Relaxed surfaces of GeSn2O6 (P21/c)

Miller indices refer to the conventional cell with roughly a = 8.6 Å, b = 4.6 Å, c = 16.8 Å, beta = 116.9°. A slab's termination, or an adsorbate's site, needn't be the most stable one. Unless it was free, the lattice is the bulk crystal's, which may come from another functional.

A (10-2) slab (12 Ge, 72 O and 24 Sn atoms), relaxed in r2SCAN+rVV10:
108
Lattice="4.5754 0 0 0 17.7229 0 0 0 28.0972" pbc="T T F"
O 0.735 1.198 7.007
O 0.538 4.38 6.958
O 1.553 10.06 7.007
O 1.75 13.242 6.958
O 1.13 7.312 7.11
O 1.158 16.174 7.11
Ge 2.049 8.609 7.894
Ge 0.239 17.47 7.894
Sn 4.539 2.801 7.993
Sn 2.324 11.663 7.993
Sn 0.072 5.934 8.106
Sn 2.216 14.796 8.106
O 3.451 1.18 8.602
O 3.412 10.041 8.602
O 3.295 7.373 8.717
O 3.568 16.234 8.717
O 3.383 4.342 8.882
O 3.48 13.203 8.882
O 1.252 8.646 9.541
O 1.036 17.508 9.541
O 1.269 2.834 9.57
O 1.019 11.695 9.57
O 1.234 5.719 9.764
O 1.054 14.581 9.764
Sn 2.314 1.185 10.231
Sn 4.549 10.047 10.231
Ge 2.261 4.243 10.384
Ge 0.027 13.104 10.384
Sn 2.308 7.286 10.636
Sn 4.556 16.147 10.636
O 3.293 2.782 11.064
O 3.57 11.643 11.064
O 3.245 5.613 11.27
O 3.618 14.474 11.27
O 3.532 8.7 11.387
O 3.331 17.561 11.387
O 1.057 4.133 11.899
O 1.231 12.994 11.899
O 1.263 1.091 12.021
O 1.025 9.952 12.021
O 1.013 7.271 12.192
O 1.275 16.132 12.192
Sn 4.56 2.54 12.629
Sn 2.304 11.401 12.629
Sn 0.002 5.615 12.847
Sn 2.286 14.477 12.847
Ge 0.013 8.711 13.038
Ge 2.275 17.573 13.038
O 3.469 4.044 13.607
O 3.394 12.905 13.607
O 3.449 1.167 13.697
O 3.607 7.228 13.678
O 3.414 10.029 13.697
O 3.256 16.089 13.678
O 1.126 2.675 14.401
O 1.319 5.476 14.42
O 1.161 11.537 14.401
O 0.968 14.337 14.42
O 1.181 8.66 14.491
O 1.107 17.521 14.491
Ge 2.301 3.992 15.059
Ge 4.562 12.854 15.059
Sn 2.289 7.089 15.25
Sn 4.574 15.95 15.25
Sn 0.016 1.303 15.468
Sn 2.272 10.164 15.468
O 3.3 5.433 15.905
O 3.563 14.294 15.905
O 3.312 2.752 16.076
O 3.551 11.613 16.076
O 3.345 8.571 16.198
O 3.519 17.433 16.198
O 1.244 4.004 16.711
O 1.043 12.865 16.711
O 0.957 7.091 16.827
O 1.33 15.952 16.827
O 1.282 1.061 17.033
O 1.006 9.922 17.033
Sn 0.02 5.418 17.461
Sn 2.268 14.28 17.461
Ge 4.549 8.461 17.714
Ge 2.315 17.323 17.714
Sn 2.261 2.657 17.866
Sn 0.026 11.519 17.866
O 3.521 6.985 18.334
O 3.342 15.846 18.334
O 3.307 1.009 18.527
O 3.556 9.87 18.527
O 3.539 4.057 18.557
O 3.324 12.919 18.557
O 1.095 8.362 19.215
O 1.192 17.223 19.215
O 1.008 5.331 19.38
O 1.28 14.192 19.38
O 1.124 2.662 19.496
O 1.164 11.524 19.496
Sn 2.36 6.77 19.992
Sn 4.504 15.631 19.992
Sn 0.036 1.041 20.104
Sn 2.251 9.903 20.104
Ge 4.336 4.095 20.204
Ge 2.527 12.957 20.204
O 3.417 5.392 20.987
O 3.446 14.253 20.987
O 3.84 2.644 21.09
O 2.825 8.324 21.139
O 3.023 11.506 21.09
O 4.038 17.185 21.139

A (10-4) slab (18 Ge, 108 O and 36 Sn atoms), relaxed in r2SCAN+rVV10:
162
Lattice="4.5754 0 0 0 30.6287 0 0 0 27.1513" pbc="T T F"
O 1.12 4.38 7.15
O 3.558 6.707 7.084
O 0.611 9.558 7.221
O 1.314 19.609 7.197
O 3.858 1.692 7.294
O 3.094 16.906 7.368
Ge 4.489 8.031 7.724
Ge 0.193 3.067 7.873
Ge 2.185 18.271 7.94
Sn 2.347 5.563 8.284
O 0.665 22.593 8.287
O 3.48 29.469 8.312
O 1.151 12.282 8.393
O 3.445 14.12 8.37
O 1.183 27.518 8.374
Sn 0.167 20.748 8.452
O 3.225 24.559 8.548
O 1.279 7.269 8.631
Sn 2.752 0.588 8.682
O 1.454 2.217 8.835
O 3.518 3.971 8.807
Sn 4.208 15.834 8.777
O 3.441 19.219 8.837
O 3.529 8.978 8.912
Sn 0.166 10.705 8.925
O 0.898 17.476 8.916
Sn 2.23 26.086 9.148
Sn 2.232 13.28 9.716
Sn 0.149 28.649 9.661
O 3.323 21.671 9.912
Sn 4.329 23.492 9.874
O 1.177 30.441 9.927
O 1.239 4.843 10.024
O 3.472 6.404 9.98
O 1.16 15.059 10.046
O 1.106 20.038 10.093
O 3.61 1.52 10.24
O 3.364 11.575 10.189
Sn 2.361 8.109 10.26
O 3.286 16.764 10.311
O 0.914 25.181 10.321
O 3.547 27.048 10.293
Sn 2.384 3.186 10.422
O 1.294 9.859 10.373
Sn 4.467 18.426 10.519
Ge 0.069 5.679 11.25
Ge 2.205 21.03 11.246
O 3.721 29.662 11.245
O 3.191 14.3 11.327
O 1.165 22.608 11.272
O 1.093 27.689 11.32
Ge 0.185 0.581 11.432
O 1.27 12.363 11.374
O 1.033 7.265 11.464
Ge 2.125 15.844 11.543
O 3.483 24.538 11.504
O 3.648 4.134 11.627
O 1.174 2.202 11.666
O 3.301 9.193 11.696
Ge 2.323 10.832 11.719
O 1.143 17.476 11.721
O 3.215 19.445 11.668
Ge 4.544 26.135 11.681
Sn 2.423 28.654 12.504
Sn 4.505 13.338 12.573
O 3.155 21.916 12.622
O 1.367 30.407 12.64
O 1.138 4.897 12.693
O 3.652 6.585 12.652
O 1.133 20.211 12.685
O 0.934 15.095 12.783
Sn 2.121 23.69 12.772
O 3.75 1.396 12.873
O 3.484 11.626 12.941
O 3.42 26.948 12.923
Sn 0.099 8.361 12.953
O 1.178 10.1 13.033
O 3.124 16.697 12.958
O 1.101 25.44 12.967
Sn 0.106 3.186 13.168
Sn 2.158 18.495 13.21
Sn 4.445 21.12 13.942
Sn 2.394 5.8 13.984
O 3.466 29.515 14.118
Sn 2.387 0.625 14.198
O 1.133 12.667 14.228
O 3.389 14.175 14.184
O 0.836 22.918 14.193
O 1.196 27.989 14.211
O 1.463 7.59 14.279
Sn 4.409 15.925 14.38
O 3.222 24.52 14.369
O 1.364 2.402 14.499
O 3.425 4.089 14.458
O 3.654 9.208 14.511
O 0.867 17.699 14.529
O 3.421 19.404 14.467
Sn 0.135 10.961 14.647
Sn 2.217 26.277 14.579
O 3.431 22.139 15.43
Ge 0.036 28.783 15.432
O 1.36 4.852 15.524
O 3.462 6.784 15.485
Ge 2.256 13.48 15.47
O 0.927 20.17 15.483
O 1.013 30.422 15.455
O 1.195 15.077 15.648
Ge 4.413 23.771 15.608
O 3.321 1.721 15.687
Ge 2.473 8.405 15.72
O 3.381 11.926 15.832
O 0.903 25.315 15.824
O 3.558 27.252 15.777
Ge 2.357 3.308 15.902
O 1.433 9.953 15.906
O 3.452 17.007 15.879
Ge 4.493 18.585 15.905
Sn 2.179 21.189 16.632
Sn 0.096 5.8 16.729
O 3.202 14.434 16.831
O 0.998 22.851 16.841
O 3.582 29.756 16.778
Sn 0.073 0.877 16.891
O 1.322 7.466 16.912
O 1.26 12.567 16.859
O 1.076 28.04 16.963
O 3.527 4.144 17.127
O 3.393 19.577 17.058
O 3.447 24.556 17.106
O 1.184 2.583 17.171
O 3.465 9.174 17.225
O 1.036 17.944 17.239
Sn 2.041 16.123 17.277
Sn 4.52 26.335 17.435
Sn 2.437 10.966 17.49
Sn 4.518 13.529 18.003
O 1.242 0.008 18.239
O 3.186 22.139 18.235
Sn 2.454 28.91 18.226
O 1.23 5.016 18.345
O 3.742 6.77 18.316
O 1.153 20.396 18.314
Sn 1.92 23.781 18.375
O 3.566 1.718 18.521
Sn 0.465 8.398 18.47
O 0.938 15.056 18.603
Sn 2.455 18.867 18.7
O 1.192 10.146 18.84
O 3.471 12.097 18.777
O 1.158 25.495 18.782
O 3.438 27.333 18.758
Sn 0.059 3.424 18.867
O 2.953 17.022 18.864
Ge 4.473 21.344 19.211
Ge 2.481 5.919 19.279
Ge 2.201 0.955 19.428
O 0.807 22.709 19.784
O 1.57 7.294 19.858
O 2.898 30.057 19.931
O 3.408 4.607 20.002
O 3.602 20.006 19.954
O 1.271 2.279 20.067

A (10-3) slab (12 Ge, 72 O and 24 Sn atoms), relaxed in r2SCAN+rVV10 with the first 39 atoms held:
108
Lattice="4.5754 0 0 0 23.497 0 0 0 25.6781" pbc="T T F"
Ge 2.281 20.319 11.243
Sn 2.278 4.652 11.281
Sn 2.273 12.522 11.276
O 3.249 2.847 11.352
O 3.262 18.705 11.391
O 1.056 1.23 11.48
O 3.344 10.778 11.463
O 0.961 9.161 11.591
O 0.975 16.8 11.552
Sn 4.566 7.356 11.662
Ge 4.568 15.186 11.7
Sn 4.561 22.983 11.667
O 3.543 13.708 12.314
O 3.447 21.362 12.281
O 3.533 5.753 12.411
O 1.11 19.823 12.61
O 1.002 4.128 12.743
O 1.007 11.823 12.691
Sn 4.568 2.346 12.845
Ge 0 10.218 12.839
Sn 0.007 18.091 12.833
O 3.573 16.309 12.935
O 3.569 8.614 12.987
O 3.465 0.613 13.068
O 1.042 14.683 13.267
O 1.032 6.729 13.364
O 1.128 22.572 13.397
Ge 0.007 5.251 13.978
Sn 0.01 13.081 14.016
Sn 0.015 20.95 14.012
O 3.601 3.637 14.127
O 3.615 11.276 14.087
O 1.231 9.659 14.215
O 3.519 19.206 14.198
O 1.313 1.732 14.287
O 1.327 17.59 14.326
Ge 2.295 0.118 14.435
Sn 2.302 7.915 14.402
Sn 2.297 15.785 14.397
O 0.496 2.928 6.962
O 0.571 18.287 6.993
O 3.364 23.15 7.281
O 3.456 15.463 7.389
Sn 4.338 1.255 7.684
O 1.101 21.259 7.719
Ge 4.406 16.872 7.75
O 1.188 5.754 7.873
O 0.99 13.187 7.877
Sn 0.112 4.202 8.481
O 3.671 10.584 8.467
Sn 0.154 19.721 8.454
O 1.517 8.39 8.64
O 3.46 18.043 8.728
O 3.275 2.513 8.783
Ge 0.05 11.994 8.789
Sn 2.238 14.524 8.787
O 1.194 16.286 8.78
Sn 2.293 22.388 8.834
O 1.263 0.713 8.89
Ge 2.083 6.767 9.05
O 3.289 5.3 9.467
O 3.403 13.067 9.581
O 3.367 20.795 9.562
Sn 2.468 9.653 9.905
O 1.257 11.35 9.929
O 1.178 3.409 10.005
O 1.254 19.165 10.038
Ge 2.234 1.808 10.145
O 3.372 7.818 10.137
O 3.313 0.199 10.192
Sn 2.288 17.392 10.195
O 3.401 15.687 10.295
O 1.218 6.22 10.573
O 1.158 14.157 10.643
O 1.3 21.805 10.635
O 3.494 6.351 14.995
O 3.373 14.233 15.107
O 3.333 22.126 15.05
O 1.139 4.802 15.402
O 1.228 12.627 15.527
Ge 2.353 18.626 15.527
O 1.292 20.213 15.487
O 3.257 1.272 15.619
Sn 2.141 3.037 15.692
Sn 2.169 10.799 15.734
O 3.413 17.029 15.663
O 3.369 9.082 15.752
O 1.242 22.999 15.976
O 1.283 7.37 16.149
O 1.292 15.142 16.211
Ge 2.502 13.677 16.624
Sn 2.596 5.932 16.751
O 3.352 19.712 16.801
Sn 2.359 21.527 16.83
Ge 0.041 8.482 16.877
O 1.336 17.91 16.899
Sn 4.534 0.65 16.978
O 3.098 12.064 17.018
O 3.078 4.118 17.145
O 1.027 2.219 17.228
O 0.977 9.896 17.195
Sn 4.469 16.239 17.198
O 3.742 7.252 17.804
O 3.385 14.697 17.808
O 3.507 22.774 17.911
Sn 0.295 19.184 17.99
O 1.246 20.81 18.378
O 4.113 17.523 18.718

A (001) slab (6 Ge, 36 O and 12 Sn atoms), relaxed in r2SCAN+rVV10 with the first 21 atoms held:
54
Lattice="4.5754 0 0 0 8.6025 0 0 0 28.5876" pbc="T T F"
O 3.573 3.963 11.57
O 1.286 8.476 11.993
O 0.975 2.704 12.325
O 1.042 5.429 12.347
Sn 0.01 7.142 12.788
Sn 2.295 1.313 13.048
Ge 4.568 4.044 13.237
O 3.543 5.575 13.703
O 3.615 8.58 13.881
O 3.398 2.793 13.977
O 1.007 7.27 14.611
O 1.159 4.189 14.702
O 1.231 1.306 14.811
Sn 2.273 5.831 15.258
Ge 0 0 15.517
Sn 2.302 2.771 15.775
O 3.344 7.296 16.223
O 3.416 4.414 16.332
O 3.569 1.332 16.423
O 1.178 5.81 17.056
O 0.961 0.023 17.153
O 0.544 7.976 6.916
O 1.471 2.379 7.142
O 1.163 5.091 7.305
Sn 0.117 1.05 7.832
Ge 2.058 3.769 8.103
Sn 0.069 6.52 8.203
O 3.593 2.578 8.659
O 3.358 8.23 8.818
O 3.298 5.16 8.886
O 1.091 1.026 9.628
O 1.339 3.822 9.777
O 1.232 6.852 9.844
Ge 2.287 8.371 10.312
Sn 4.546 2.51 10.532
Sn 2.319 5.319 10.763
O 3.248 1.13 11.231
O 3.328 7.017 11.222
O 1.045 3.064 17.329
Ge 0.004 4.561 17.823
Sn 2.236 7.28 17.984
Sn 0.031 1.503 18.22
O 3.522 3.177 18.678
O 3.604 5.929 18.664
O 3.304 0.145 18.948
O 0.984 4.651 19.588
O 1.204 1.597 19.826
O 1.342 7.453 19.895
Sn 2.367 3.311 20.343
Sn 4.369 6.145 20.53
Ge 2.506 0.259 20.592
O 3.049 1.736 21.413
O 3.286 4.723 21.388
O 3.514 7.669 21.47
